Relaxed structures: amorphous SiO2/HfO2 with an oxide layer of 75% Ca and 25% Ge

Each slab has the added oxide between SiO2 below and HfO2 above. Learned potentials melted, quenched and relaxed it. DFT then relaxed only its middle, for up to 12 steps.

A slab (Ca6Ge2Hf24O106Si24), relaxed in r2SCAN:
162
Lattice="10.5 0 0 0 10.5 0 0 0 28" pbc="T T F"
O 6.786 10.088 5.012
O 1.712 0.873 5.14
O 9.535 0.22 5.217
O 4.285 0.281 5.205
O 4.627 8.132 5.271
O 4.343 5.45 5.519
O 7.779 2.079 5.572
O 3.583 2.873 5.564
O 2.183 6.984 5.587
Si 5.308 9.598 5.623
Si 8.001 0.454 5.75
Si 3.167 1.306 5.773
O 9.868 6.897 5.896
Si 0.483 0.132 5.952
Si 3.774 6.914 5.983
O 8.024 4.979 6.163
O 0.832 9.074 6.226
Si 4.42 4.039 6.347
Si 0.841 7.464 6.375
Si 7.532 3.424 6.495
O 5.934 3.531 6.553
Si 8.569 6.41 6.786
O 7.524 7.674 7.028
O 5.565 9.463 7.22
O 7.997 10.326 7.279
O 0.487 0.898 7.399
O 3.092 1.121 7.378
O 3.866 6.94 7.628
O 8.294 2.97 7.847
Si 7.041 9.083 7.781
O 3.903 4.361 7.861
O 1.005 6.893 7.899
Si 1.804 0.98 8.344
O 9.058 6.115 8.296
Si 3.947 5.738 8.734
Si 10.27 6.94 8.975
O 2.279 10.095 9.13
O 5.443 5.904 9.312
O 7.091 9.13 9.347
Si 8.094 3.283 9.442
O 9.795 8.438 9.387
O 1.318 1.932 9.569
O 7.582 4.772 9.767
O 3.032 5.403 10.042
O 4.711 8.963 9.969
O 6.93 2.367 10.158
O 9.508 2.988 10.192
Si 3.172 9.334 10.245
O 0.282 6.298 10.39
O 9.808 0.317 10.471
Si 0.041 1.758 10.618
Si 6.445 5.622 10.601
O 2.36 7.962 10.576
Si 6.268 8.784 10.701
Si 9.466 9.264 10.793
O 5.194 4.213 11.13
O 6.361 7.205 11.089
Si 5.976 2.731 11.413
Si 1.109 7.367 11.366
Si 3.613 4.861 11.484
O 8.073 8.944 11.509
O 4.878 1.591 11.558
O 3.198 10.241 11.626
O 0.152 8.635 11.805
O 0.479 2.099 12.111
O 2.657 3.804 12.144
Ca 0.403 4.443 12.133
O 7.274 5.364 12.11
O 5.826 9.602 12.095
Si 4.632 0.16 12.336
O 3.98 6.122 12.408
O 1.256 6.551 12.728
O 6.76 2.956 12.809
Ca 2.455 1.764 13.142
Si 7.588 4.28 13.271
Ca 7.203 7.486 13.311
O 9.157 4.042 13.549
O 4.312 0.468 13.848
Ge 3.57 6.707 14.041
O 9.338 6.886 14.147
Hf 0.461 8.039 14.22
O 2.619 8.172 14.271
O 9.95 9.733 14.296
O 5.177 7.233 14.516
O 7.2 5.037 14.66
O 8.105 1.284 14.833
Ca 9.978 2.396 14.946
O 1.577 1.615 15.147
O 3.249 5.352 15.133
O 7.191 8.929 15.144
Ge 8.477 10.182 15.135
O 0.55 4.739 15.321
Ca 4.712 9.373 15.335
Hf 9.154 5.389 15.516
Ca 5.459 5.378 15.975
O 0.641 7.878 16.153
O 8.779 3.703 16.641
Hf 1.912 4.84 16.754
O 3.306 3.249 16.941
O 8.466 6.728 16.93
O 8.74 9.869 16.905
Hf 2.076 1.515 16.999
O 3.236 10.191 16.998
Hf 7.182 8.404 17.201
O 2.716 6.729 17.348
O 5.567 7.255 17.364
O 5.868 9.831 17.476
O 0.761 2.925 17.575
Hf 1.814 8.64 17.555
O 0.797 0.06 17.71
O 0.292 5.373 17.984
O 5.374 4.877 18.19
Hf 9.502 3.416 18.433
Hf 4.495 0.014 18.686
O 5.557 1.685 18.71
Hf 4.39 3.256 18.7
Hf 4.214 6.554 18.681
Hf 9.556 6.703 18.68
Hf 9.621 10.179 18.659
O 0.344 8.341 18.88
O 8.863 1.532 19.008
O 3.009 1.499 19.077
O 3.344 8.547 19.118
O 8.215 8.497 19.058
O 3.022 4.915 19.188
O 8.472 5.033 19.207
O 4.311 3.258 20.792
O 9.562 3.254 20.788
O 4.311 6.756 20.791
O 9.56 6.752 20.789
O 4.311 10.255 20.791
O 9.56 10.252 20.789
O 1.782 3.254 20.987
O 7.033 3.253 20.986
O 1.783 6.755 20.986
O 7.032 6.753 20.984
O 1.783 10.255 20.986
O 7.032 10.253 20.984
Hf 2.895 1.505 21.275
Hf 8.145 1.503 21.271
Hf 2.896 5.006 21.275
Hf 8.146 5.003 21.271
Hf 2.897 8.505 21.274
Hf 8.145 8.504 21.271
Hf 0.308 3.253 22.375
Hf 5.56 3.253 22.376
Hf 0.308 6.752 22.374
Hf 5.559 6.753 22.375
Hf 0.309 10.252 22.375
Hf 5.559 10.252 22.376
O 4.262 1.506 22.749
O 9.511 1.506 22.746
O 9.511 5.005 22.747
O 4.262 8.506 22.75
O 9.511 8.504 22.746
O 1.454 1.503 22.799
O 6.704 1.503 22.797
O 1.452 5.003 22.797
O 4.262 5.01 22.751
O 6.704 5.002 22.797
O 1.454 8.504 22.799
O 6.705 8.502 22.795

A slab (Ca6Ge2Hf24O106Si24), relaxed in r2SCAN:
162
Lattice="10.5 0 0 0 10.5 0 0 0 29" pbc="T T F"
O 10.209 9.089 5.417
O 7.659 10.104 5.407
O 9.969 1.146 5.504
O 5.818 1.536 5.522
O 5.078 9.391 5.482
O 4.571 6.675 5.598
O 2.568 8.235 5.617
O 1.618 2.688 5.767
Si 9.177 10.267 5.937
Si 6.171 0 5.983
O 4.926 4.071 5.968
O 2.42 5.132 6.008
Si 4.148 8.184 6.071
Si 1.2 8.951 6.131
O 1.77 10.483 6.143
O 7.561 3.459 6.156
Si 0.911 1.338 6.273
Si 6.017 2.934 6.361
Si 4.015 5.354 6.386
Si 1.333 4.062 6.602
O 10.188 4.301 6.609
Si 8.727 3.839 7.246
O 0.701 8.116 7.435
O 6.209 0.022 7.613
O 9.097 10.41 7.577
O 4.386 8.223 7.694
O 0.667 1.459 7.873
O 5.759 2.565 7.932
O 4.184 5.686 7.995
O 1.819 3.884 8.123
O 8.077 5.046 8.107
O 8.884 2.545 8.219
Si 9.695 1.157 8.463
Si 5.887 1.155 8.723
Si 4.749 7.035 8.754
O 1.647 6.333 8.986
O 6.361 6.863 8.964
Si 0.97 7.788 8.97
O 4.5 0.215 9.245
Si 7.036 5.405 9.306
O 2.077 8.992 9.419
O 5.793 4.367 9.505
Si 1.872 4.817 9.482
O 6.95 1.319 9.896
Si 3.605 9.444 9.898
O 9.968 0.733 9.973
O 10.181 7.793 9.968
O 4.283 7.916 10.073
O 3.301 4.769 10.245
O 4.31 2.409 10.64
Si 4.648 3.996 10.593
O 0.834 4.519 10.708
O 7.712 5.286 10.784
O 3.485 10.187 11.38
Si 7.121 1.355 11.524
Si 9.941 0.427 11.556
Si 10.26 7.832 11.619
Si 4.19 1.175 11.726
O 8.348 0.424 11.9
O 7.4 2.896 11.983
O 5.35 4.516 11.967
Si 6.983 4.458 12.005
O 1.021 6.857 11.978
O 10.43 9.397 11.972
O 5.737 0.776 12.115
Si 0.931 5.225 12.212
O 9.012 7.287 12.529
O 0.21 1.337 12.575
O 10.014 4.947 13.003
O 3.482 1.576 13.073
O 2.062 4.644 13.164
O 7.434 5.265 13.341
Si 8.906 6.001 13.534
Ca 1.601 2.48 13.834
Ca 3.86 9.941 13.979
O 7.729 10.033 14.377
Ca 9.83 10.28 14.425
O 0.279 7.94 14.828
Ca 3.005 5.536 15.039
O 3.203 7.866 14.998
O 1.79 10.292 14.998
O 5.032 4.514 15.17
O 8.825 6.157 15.161
O 6.237 7.507 15.28
O 5.228 0.413 15.473
O 10.109 1.998 15.532
Ge 1.749 8.611 15.515
O 3.127 2.606 15.711
O 7.352 3.448 15.713
Hf 6.612 5.576 15.667
Hf 5.045 2.452 15.83
Hf 6.722 9.387 15.792
Ge 8.666 2.479 16.376
Hf 9.993 7.164 16.596
O 8.699 8.793 16.637
Ca 1.633 1.24 16.732
O 1.205 5.788 16.734
O 7.706 1.092 17.006
O 1.149 8.529 17.219
O 6.171 5.708 17.541
O 5.289 2.484 17.791
O 10.398 0.368 17.995
O 6.443 9.505 17.971
O 8.917 3.13 18.056
O 1.523 2.906 18.163
O 9.36 6.095 18.229
Hf 8.486 10.103 18.289
Hf 1.64 4.868 18.464
O 3.155 10.223 18.701
Hf 6.946 2.387 18.972
O 3.535 4.793 18.989
Hf 1.165 9.41 19.113
O 4.365 7.647 19.186
O 9.467 8.652 19.24
Hf 5.29 5.914 19.269
Hf 4.924 9.508 19.28
Hf 10.343 2.24 19.399
Ca 3.632 2.31 19.53
O 8.532 1.169 19.65
O 5.91 0.854 19.892
O 6.435 4.123 19.898
Hf 8.957 6.882 19.908
O 6.964 7.327 19.911
O 1.162 7.622 19.947
O 1.18 0.816 20.025
O 0.554 4.194 19.998
O 4.973 2.456 21.57
O 10.222 2.453 21.566
O 4.976 5.954 21.569
O 10.227 5.956 21.568
O 4.976 9.457 21.57
O 10.225 9.458 21.569
O 2.251 2.455 21.768
O 7.501 2.454 21.765
O 2.254 5.954 21.766
O 7.504 5.955 21.763
O 2.253 9.456 21.766
O 7.502 9.455 21.773
Hf 1.14 0.704 22.051
Hf 6.39 0.705 22.055
Hf 1.14 4.205 22.053
Hf 6.389 4.205 22.052
Hf 1.142 7.705 22.052
Hf 6.391 7.704 22.054
Hf 3.725 2.454 23.157
Hf 8.977 2.453 23.153
Hf 3.728 5.953 23.156
Hf 8.976 5.953 23.154
Hf 3.727 9.455 23.155
Hf 8.98 9.454 23.157
O 5.024 0.706 23.528
O 10.275 0.706 23.526
O 5.023 4.204 23.526
O 10.272 4.204 23.523
O 5.024 7.703 23.526
O 10.274 7.706 23.524
O 2.582 0.705 23.579
O 7.834 0.706 23.581
O 2.581 4.205 23.581
O 7.832 4.205 23.576
O 2.583 7.705 23.578
O 7.833 7.702 23.58

A slab (Ca6Ge2Hf24O106Si24), relaxed in r2SCAN:
162
Lattice="10.5 0 0 0 10.5 0 0 0 29" pbc="T T F"
O 7.376 3.233 5.078
O 6.539 0.26 5.486
Si 7.037 1.801 5.863
O 9.09 5.178 5.978
O 6.461 5.6 6.032
Si 7.638 4.477 6.119
O 8.537 1.467 6.391
O 10.352 9.984 6.448
O 4.227 7.091 6.492
O 5.668 2.308 6.603
O 6.605 8.215 6.551
O 0.634 2.072 6.671
O 10.481 7.232 6.706
Si 6.073 9.755 6.703
O 4.453 9.65 6.84
Si 5.798 6.813 6.861
Si 9.944 0.983 6.978
O 2.06 8.692 6.973
O 3.15 3.108 7.068
O 0.946 4.693 7.08
Si 10.15 5.696 7.104
Si 0.469 8.68 7.223
Si 3.575 8.362 7.31
Si 1.544 3.213 7.409
O 7.687 3.846 7.617
Si 4.573 2.698 7.729
O 6.627 10.364 8.118
O 5.784 6.479 8.468
O 9.738 0.863 8.578
O 5.279 3.87 8.644
O 9.519 5.755 8.597
O 4.537 1.378 8.685
O 0.088 8.867 8.805
O 3.736 7.984 8.899
O 1.504 2.949 8.997
Si 6.876 3.673 9.001
Si 5.978 0.838 9.25
O 6.951 2.11 9.476
Si 4.774 6.983 9.619
Si 10.196 10.248 9.69
O 9.675 3.286 9.802
Si 9.205 4.837 9.914
O 7.573 4.693 10.059
Si 0.563 2.548 10.241
O 3.921 5.816 10.326
O 0.708 0.91 10.467
O 5.764 0.007 10.639
O 5.672 7.706 10.743
O 9.555 9.627 11.018
O 9.983 5.482 11.196
O 3.139 9.663 11.325
O 0.998 3.303 11.619
Si 4.52 10.263 11.736
Si 3.597 5.495 11.877
O 8.216 1.724 12.053
O 3.947 3.938 12.103
O 2.007 5.695 12.141
Si 0.633 4.797 12.202
Ca 1.208 9.863 12.225
Ca 7.722 10.004 12.27
O 4.366 1.244 12.393
Si 5.693 7.62 12.371
O 4.523 6.528 12.778
O 5.264 9.202 12.821
O 7.174 7.46 12.904
Si 4.531 2.735 13
O 6.091 3.103 13.191
Si 7.487 2.255 13.328
O 10.495 4.875 13.656
O 1.179 0.791 13.92
Ca 9.114 6.835 13.877
O 7.032 0.83 14.145
O 3.632 2.675 14.362
O 8.295 2.865 14.631
O 0.805 8.055 14.565
Ge 2.367 1.586 14.886
O 8.655 8.88 14.974
Ca 10.194 3.742 15.616
Ca 0.174 9.978 15.639
Ge 7.66 1.389 15.724
O 3.019 0.26 15.886
Si 0.95 7.113 15.854
Ca 4.661 9.193 15.895
O 10.039 6.239 16.027
O 2.361 6.365 16.082
O 6.488 7.605 16.198
Si 7.636 8.784 16.196
O 1.629 2.367 16.293
O 9.286 1.123 16.373
O 6.783 10.175 16.418
O 6.552 2.285 16.716
O 0.851 7.934 17.367
O 8.461 8.467 17.595
Hf 2.612 1.129 17.82
O 4.279 7.813 17.774
O 0.821 0.005 17.859
O 9.444 3.494 17.861
O 4.495 5.284 17.909
O 4.424 10.407 17.922
O 7.86 5.66 17.957
Hf 6.063 6.624 17.998
Hf 2.727 6.406 18.086
Hf 9.657 6.619 18.12
O 0.879 5.475 18.176
Hf 5.953 1.279 18.302
Hf 9.835 1.49 18.401
O 4.09 2.4 18.452
O 7.938 0.676 18.579
O 1.316 2.303 18.882
O 6.307 8.084 19.334
Hf 8.043 4.04 19.416
Hf 0.927 9.164 19.436
O 6.363 2.865 19.497
Hf 0.668 4.008 19.542
Hf 4.593 4.033 19.504
Hf 4.355 9.103 19.459
Hf 7.997 9.375 19.481
O 2.543 7.871 19.572
O 9.74 8.016 19.622
O 2.712 4.965 19.845
O 2.67 10.47 19.824
O 6.159 5.363 19.906
O 9.568 5.395 19.945
O 9.826 0.011 19.974
O 6.03 10.459 19.979
O 9.515 2.739 20.087
O 0.915 4.122 21.6
O 4.409 4.123 21.599
O 7.912 4.128 21.594
O 0.909 9.374 21.596
O 4.418 9.375 21.595
O 7.908 9.376 21.597
O 0.911 1.398 21.797
O 4.414 1.399 21.79
O 7.912 1.403 21.781
O 0.914 6.648 21.792
O 4.412 6.65 21.788
O 7.911 6.651 21.789
Hf 2.661 0.286 22.079
Hf 6.164 0.283 22.079
Hf 9.659 0.286 22.08
Hf 2.663 5.533 22.084
Hf 6.161 5.535 22.079
Hf 9.662 5.537 22.079
Hf 0.912 2.871 23.184
Hf 4.414 2.868 23.181
Hf 7.912 2.87 23.176
Hf 0.912 8.12 23.18
Hf 4.413 8.12 23.179
Hf 7.911 8.12 23.181
O 6.16 4.16 23.55
O 2.662 9.413 23.548
O 2.664 1.72 23.607
O 6.166 1.719 23.604
O 9.657 1.722 23.607
O 2.661 4.161 23.558
O 9.66 4.163 23.551
O 2.664 6.972 23.607
O 6.16 6.969 23.606
O 9.662 6.971 23.605
O 6.161 9.412 23.555
O 9.657 9.413 23.552

A slab (Ca6Ge2Hf24O106Si24), relaxed in r2SCAN:
162
Lattice="10.5 0 0 0 10.5 0 0 0 29" pbc="T T F"
O 6.931 1.698 5.279
O 6.355 4.455 5.509
O 7.755 9.486 5.504
O 8.863 3.273 5.629
O 6.727 7.056 5.779
Si 7.271 3.165 5.924
O 9.401 7.14 5.867
Si 6.895 0.259 6.081
O 0.881 2.665 6.117
O 5.298 10.439 6.083
O 4.234 6.1 6.194
Si 8.002 7.991 6.165
Si 5.842 5.8 6.324
O 1.516 6.285 6.332
O 3.029 1.208 6.701
O 3.01 3.944 6.724
Si 10.006 3.238 6.766
Si 2.876 5.554 6.917
Si 10.464 6.344 6.873
Si 2.219 2.569 7.035
O 10.113 4.796 7.212
Si 4.367 0.51 7.287
O 7.133 3.147 7.536
O 7.339 0.576 7.64
O 8.03 8.326 7.75
O 6.109 5.636 7.912
O 9.803 2.257 8.084
O 5.075 1.674 8.189
O 4.183 9.731 8.249
O 10.271 7.116 8.297
Si 6.678 1.872 8.407
O 2.779 5.827 8.517
O 1.797 2.549 8.615
Si 8.895 7.682 8.955
Si 0.454 1.778 9.133
O 0.613 0.157 9.29
Si 6.739 5.592 9.418
O 7.836 6.774 9.727
O 1.493 8.067 9.847
Si 2.098 6.494 9.878
O 6.99 1.858 9.964
O 7.647 4.364 10.05
O 9.413 8.765 10.067
Si 0.483 9.301 10.228
O 1.01 5.356 10.367
O 5.493 5.718 10.404
Ca 4.288 10.164 10.364
O 0.138 2.541 10.5
O 5.446 8.354 10.835
O 3.232 6.712 11.008
Si 0.671 3.947 11.149
O 4.675 2.366 11.189
Si 4.815 6.95 11.225
Si 6.238 1.862 11.416
Si 8.116 4.263 11.611
O 2.088 3.505 11.828
O 0.611 9.76 11.752
O 2.613 0.876 11.864
O 9.714 4.291 11.887
Ca 7.482 8.964 11.916
O 6.256 0.385 11.967
Si 3.292 2.386 12.172
O 7.278 2.925 12.275
O 7.479 5.451 12.498
O 5.189 6.771 12.805
Si 1.519 0.051 12.88
Si 6.296 5.886 13.546
O 3.751 2.564 13.639
O 8.72 8.25 13.595
O 2.338 9.387 13.685
O 0.706 0.961 13.907
O 5.613 4.539 14.154
Hf 7.314 3.059 14.617
O 7.008 6.616 14.766
Si 8.441 7.431 14.947
O 9.065 3.742 15.004
O 7.375 1.245 15.144
Ca 2.142 2.546 15.149
O 9.554 6.27 15.412
Ge 2.537 9.642 15.44
O 3.2 0.7 15.707
Ca 9.438 10.474 15.667
Ca 5.402 0.254 16.023
Ge 5.09 4.704 15.973
O 3.938 8.754 16.006
Si 9.813 4.774 16.063
O 8.13 8.533 16.093
O 4.001 3.383 16.246
O 6.661 3.931 16.277
O 0.791 4.097 16.29
O 1.034 9.306 16.308
O 4.384 6.181 16.396
O 9.306 4.653 17.623
Hf 4.409 7.823 17.693
O 5.894 9.399 17.815
O 5.651 1.561 17.912
O 9.359 9.818 17.907
O 2.203 1.836 18.004
O 9.59 1.973 17.965
O 6.268 6.926 17.98
O 9.461 7.245 18.061
O 2.331 7.416 18.056
Hf 4.048 2.909 18.218
Ca 7.516 3.134 18.22
Hf 0.53 8.475 18.155
Hf 7.72 8.455 18.195
Hf 0.662 3.254 18.328
O 2.632 4.322 18.622
O 5.375 4.27 18.672
O 3.887 9.816 19.259
Hf 5.789 0.331 19.48
Hf 9.32 0.668 19.501
Hf 9.34 5.838 19.53
O 0.78 9.904 19.515
Hf 2.378 0.585 19.626
Hf 6.117 5.807 19.632
Hf 2.255 6.014 19.563
O 0.491 4.71 19.699
O 7.589 9.864 19.662
O 7.758 4.683 19.796
O 4.19 6.82 19.832
O 7.627 1.796 20.016
O 4.105 1.852 20.04
O 0.613 7.229 20.012
O 7.717 7.244 20.029
O 0.615 1.95 20.056
O 2.387 0.743 21.681
O 5.89 0.744 21.68
O 9.385 0.738 21.678
O 2.381 5.992 21.678
O 5.888 5.995 21.676
O 9.391 5.987 21.676
O 2.388 3.269 21.869
O 5.887 3.27 21.867
O 9.387 3.264 21.872
O 2.388 8.519 21.87
O 5.887 8.521 21.867
O 9.389 8.515 21.869
Hf 0.638 2.15 22.161
Hf 4.137 2.153 22.162
Hf 7.636 2.151 22.163
Hf 0.637 7.398 22.163
Hf 4.136 7.404 22.159
Hf 7.636 7.402 22.157
Hf 2.387 4.736 23.26
Hf 5.887 4.737 23.258
Hf 9.387 4.735 23.261
Hf 2.388 9.986 23.262
Hf 5.888 9.987 23.261
Hf 9.387 9.984 23.261
O 0.635 0.775 23.633
O 4.138 0.778 23.632
O 7.638 0.777 23.637
O 0.634 6.026 23.637
O 4.135 6.028 23.628
O 7.637 6.029 23.629
O 0.638 3.585 23.687
O 4.138 3.587 23.687
O 7.634 3.588 23.687
O 0.638 8.835 23.689
O 4.138 8.836 23.689
O 7.636 8.836 23.684

A slab (Ca6Ge2Hf24O106Si24), relaxed in r2SCAN:
162
Lattice="10.5 0 0 0 10.5 0 0 0 29" pbc="T T F"
O 0.493 5.216 5.34
O 2.573 7.153 5.528
O 10.473 7.84 5.783
O 10.097 2.412 5.943
Si 1.056 6.641 5.965
O 5.292 7.533 6.047
O 3.752 9.564 6.08
O 7.954 8.522 6.193
Si 0.107 3.94 6.332
O 7.368 5.939 6.407
Si 3.743 7.962 6.38
O 5.491 1.182 6.546
Si 6.806 7.455 6.663
Si 9.496 8.738 6.735
O 10.063 10.273 6.67
O 2.925 1.389 6.819
Si 4.159 0.345 6.972
O 1.523 3.655 7.036
O 8.011 1.134 7.08
Si 9.605 1.288 7.052
O 6.892 3.44 7.2
O 9.396 4.462 7.269
Si 7.82 4.749 7.433
Si 6.64 1.864 7.477
O 1.114 6.364 7.557
Si 2.595 2.684 7.709
O 3.295 7.754 7.944
O 3.906 3.559 8.028
O 6.683 7.696 8.275
O 9.544 8.254 8.296
O 10.08 1.79 8.546
O 5.128 5.672 8.496
O 4.412 10.347 8.508
Si 2.109 6.927 8.689
O 6.284 1.548 9.043
O 7.615 5.301 8.951
O 2.072 2.208 9.145
Si 4.027 4.717 9.149
Si 6.416 6.373 9.159
O 2.728 5.627 9.449
Si 5.245 0.492 9.716
Si 0.547 2.311 9.746
O 1.317 7.903 9.678
Si 10.187 7.903 9.744
O 0.231 3.83 10.217
O 9.74 6.431 10.227
O 6.055 9.8 10.45
O 4.51 3.988 10.533
O 6.329 6.998 10.64
O 4.233 1.314 10.676
O 9.829 9.159 10.713
O 0.366 1.213 10.943
Si 9.92 5.02 11.086
Si 6.103 8.44 11.342
Si 4.274 2.713 11.514
O 8.595 4.378 11.637
Si 10.23 10.411 11.656
O 4.676 8.28 12.066
O 8.802 0.434 12.316
O 0.39 5.532 12.313
O 7.272 8.689 12.436
O 5.607 2.365 12.47
O 3.125 2.981 12.597
Ca 7.9 2.797 12.837
O 0.647 9.919 12.875
Si 7.879 9.931 13.277
O 4.165 0.169 13.606
Ge 4.164 8.873 13.597
O 6.742 0.496 13.734
Si 5.351 1.304 13.735
O 2.542 8.34 13.656
Si 0.379 5.903 13.88
Si 1.121 8.953 14.11
O 0.267 7.536 14.176
Hf 3.072 3.792 14.472
O 8.719 9.419 14.501
O 1.593 5.123 14.574
O 9.506 5.463 14.657
O 4.356 5.19 14.767
O 4.96 2.162 15.013
O 4.958 8.341 15.015
O 7.956 2.791 15.077
O 1.188 9.812 15.47
Ca 8.734 7.49 15.593
Ca 9.485 0.637 15.818
O 2.49 2.643 15.912
Ca 3.464 0.658 15.985
O 10.465 2.598 16.011
Hf 9.141 4.008 16.002
O 6.874 6.272 16.027
Hf 4.839 6.56 16.069
O 7.626 0.331 16.896
Ca 6.467 2.302 16.958
O 3.134 7.001 17.266
O 5.201 4.92 17.549
O 5.132 0.345 17.57
Hf 1.228 2.56 17.656
O 7.933 4.171 17.653
O 0.04 4.504 17.671
O 0.279 7.519 17.695
O 5.576 7.772 17.777
O 8.088 7.838 17.793
O 10.375 0.819 17.948
Ca 1.371 9.529 17.853
O 2.585 1.104 18.084
Hf 6.956 6.019 18.096
Hf 6.806 9.533 18.052
O 2.559 4.066 18.219
Hf 1.585 5.939 18.198
Hf 4.139 0.589 19.273
Hf 4.248 4.408 19.256
Hf 4.185 7.716 19.283
Hf 9.532 7.749 19.289
O 3.062 9.306 19.259
O 8.48 2.175 19.392
Hf 9.349 4.03 19.353
O 8.281 9.77 19.43
Ge 9.441 0.636 19.481
O 5.018 2.527 19.508
O 8.415 5.936 19.494
O 0.506 2.77 19.695
O 3.024 6.103 19.666
O 5.646 6.013 19.771
O 0.386 6.093 19.81
O 0.196 9.529 19.799
O 5.575 9.534 19.771
O 4.43 0.782 21.404
O 9.681 0.779 21.4
O 4.43 4.286 21.407
O 9.682 4.281 21.396
O 4.429 7.782 21.407
O 9.679 7.78 21.397
O 1.71 0.779 21.604
O 6.96 0.778 21.591
O 1.711 4.277 21.601
O 6.96 4.279 21.592
O 1.71 7.78 21.602
O 6.957 7.777 21.599
Hf 0.597 2.528 21.886
Hf 5.845 2.528 21.882
Hf 0.598 6.029 21.882
Hf 5.843 6.026 21.89
Hf 0.597 9.528 21.885
Hf 5.845 9.529 21.884
Hf 3.184 0.779 22.992
Hf 8.431 0.776 22.983
Hf 3.183 4.278 22.993
Hf 8.433 4.276 22.982
Hf 3.183 7.779 22.994
Hf 8.434 7.775 22.983
O 2.038 2.529 23.418
O 4.48 2.532 23.359
O 7.287 2.526 23.405
O 9.728 2.531 23.357
O 2.037 6.029 23.413
O 4.48 6.029 23.368
O 7.288 6.024 23.411
O 9.729 6.026 23.354
O 2.039 9.529 23.417
O 4.482 9.531 23.363
O 7.288 9.53 23.406
O 9.729 9.525 23.357

A slab (Ca6Ge2Hf24O106Si24), relaxed in r2SCAN:
162
Lattice="10.5 0 0 0 10.5 0 0 0 29" pbc="T T F"
O 1.396 0.926 5.473
O 4.021 1.155 5.515
O 2.792 8.955 5.52
O 6.609 2.054 5.669
O 0.823 3.657 5.779
Si 2.76 0.124 5.934
O 9.337 1.757 5.921
O 4.731 3.863 6.044
O 4.261 6.503 5.971
Si 0.438 2.083 6.164
Si 5.057 2.26 6.202
O 1.676 6.366 6.368
Si 2.963 7.455 6.351
O 9.622 5.495 6.58
Si 7.914 2.068 6.674
Si 0.707 5.04 6.717
Si 5.08 5.308 6.769
O 6.716 5.609 6.781
O 8.079 3.522 7.378
Si 8.201 5.135 7.35
O 2.84 0.066 7.553
O 0.707 1.94 7.746
O 5.08 1.998 7.814
O 3.342 8.028 7.828
O 7.493 1.018 7.865
O 5.368 9.921 8.128
O 1.086 4.467 8.23
O 4.499 5.243 8.298
Si 3.788 9.513 8.321
Si 6.01 0.874 8.543
O 8.447 5.785 8.807
Si 0.792 3.009 8.948
O 2.025 2.116 9.735
O 3.325 9.96 9.835
Si 4.726 5.656 9.861
O 5.876 1.153 10.109
O 6.292 5.234 10.199
Si 7.659 6.068 10.19
O 10.394 3.39 10.272
O 4.392 7.118 10.347
Si 2.227 0.622 10.356
O 7.34 7.637 10.358
O 0.801 10.385 10.519
O 3.907 4.489 10.685
O 7.746 10.097 10.948
O 9.702 8.365 11.159
Si 6.682 0.701 11.432
Si 8.11 8.577 11.439
O 8.585 5.662 11.46
Ca 4.339 8.816 11.72
O 2.937 0.772 11.834
Si 0.326 3.617 11.837
Si 0.21 9.486 11.77
O 7.605 1.972 11.962
O 1.279 4.914 12.116
Si 4.148 4.13 12.216
O 5.416 3.178 12.405
O 1.553 8.755 12.396
O 0.846 2.22 12.503
O 5.769 0.157 12.631
O 3.056 3.182 12.916
O 9.623 3.846 12.912
O 7.562 8.388 12.939
O 9.978 10.253 12.93
Si 2.339 1.744 12.979
Si 6.854 2.944 13.013
Si 8.683 5.185 12.995
O 3.886 5.447 13.173
O 7.286 4.447 13.423
Ge 2.179 5.255 13.64
Si 2.077 8.451 13.899
O 3.625 8.773 13.889
Ca 8.084 10.435 13.964
O 9.039 6.221 14.128
O 1.711 6.888 14.197
O 7.032 2.066 14.416
O 2.385 1.202 14.454
Ca 4.456 0.086 14.826
Ca 0.292 2.585 14.936
O 1.553 4.463 15.049
Ca 7.28 7.482 14.987
O 1.332 9.194 15.197
O 9.742 0.754 15.35
Ca 0.096 6.231 15.706
Ge 7.345 3.161 15.785
O 9.28 8.767 15.818
O 5.922 9.158 15.757
Si 10.459 9.915 15.755
O 8.973 3.791 15.853
O 5.83 3.967 15.912
O 7.419 2.276 17.35
O 7.442 7.51 17.431
O 0.395 10.149 17.395
O 0.45 2.447 17.508
O 3.796 7.706 17.523
O 3.83 10.222 17.511
O 3.782 2.467 17.567
O 0.362 4.963 17.644
O 0.444 7.643 17.602
O 3.777 4.967 17.692
Hf 5.595 8.926 17.683
O 7.413 10.07 17.797
Hf 5.432 3.745 17.896
O 7.399 4.755 17.869
Hf 2.172 8.818 17.949
Hf 9.009 8.776 17.944
Hf 2.127 3.637 18
Hf 9.199 3.66 17.985
Hf 0.371 1.032 19.09
Hf 3.888 1.041 19.085
Hf 7.335 1.025 19.127
Hf 7.336 6.276 19.141
Hf 3.9 6.37 19.142
Hf 0.388 6.306 19.198
O 5.649 7.449 19.233
O 9.114 2.139 19.32
O 5.647 2.198 19.259
O 2.096 2.18 19.421
O 9.097 7.388 19.401
O 2.147 7.467 19.455
O 2.076 10.148 19.508
O 5.554 10.191 19.535
O 2.074 4.905 19.605
O 9.226 4.895 19.629
O 5.549 4.955 19.602
O 9.267 10.123 19.556
O 0.37 0.815 21.257
O 3.88 0.815 21.259
O 7.37 0.815 21.26
O 0.374 6.066 21.257
O 3.878 6.063 21.258
O 7.372 6.065 21.258
O 0.374 3.535 21.446
O 3.876 3.533 21.448
O 7.378 3.535 21.45
O 0.37 8.786 21.46
O 3.874 8.785 21.457
O 7.368 8.784 21.459
Hf 2.126 4.649 21.735
Hf 9.126 4.649 21.736
Hf 5.627 4.651 21.735
Hf 2.122 9.897 21.741
Hf 5.622 9.901 21.747
Hf 9.119 9.898 21.744
Hf 0.372 2.062 22.84
Hf 3.874 2.062 22.842
Hf 7.374 2.063 22.844
Hf 0.371 7.308 22.847
Hf 3.873 7.309 22.846
Hf 7.369 7.309 22.848
O 2.122 0.763 23.213
O 5.623 0.766 23.223
O 9.119 0.763 23.216
O 2.122 6.01 23.213
O 5.623 6.012 23.217
O 9.123 6.011 23.215
O 2.123 3.205 23.26
O 5.625 3.209 23.261
O 9.127 3.207 23.266
O 2.122 8.452 23.269
O 5.619 8.456 23.276
O 9.118 8.453 23.271
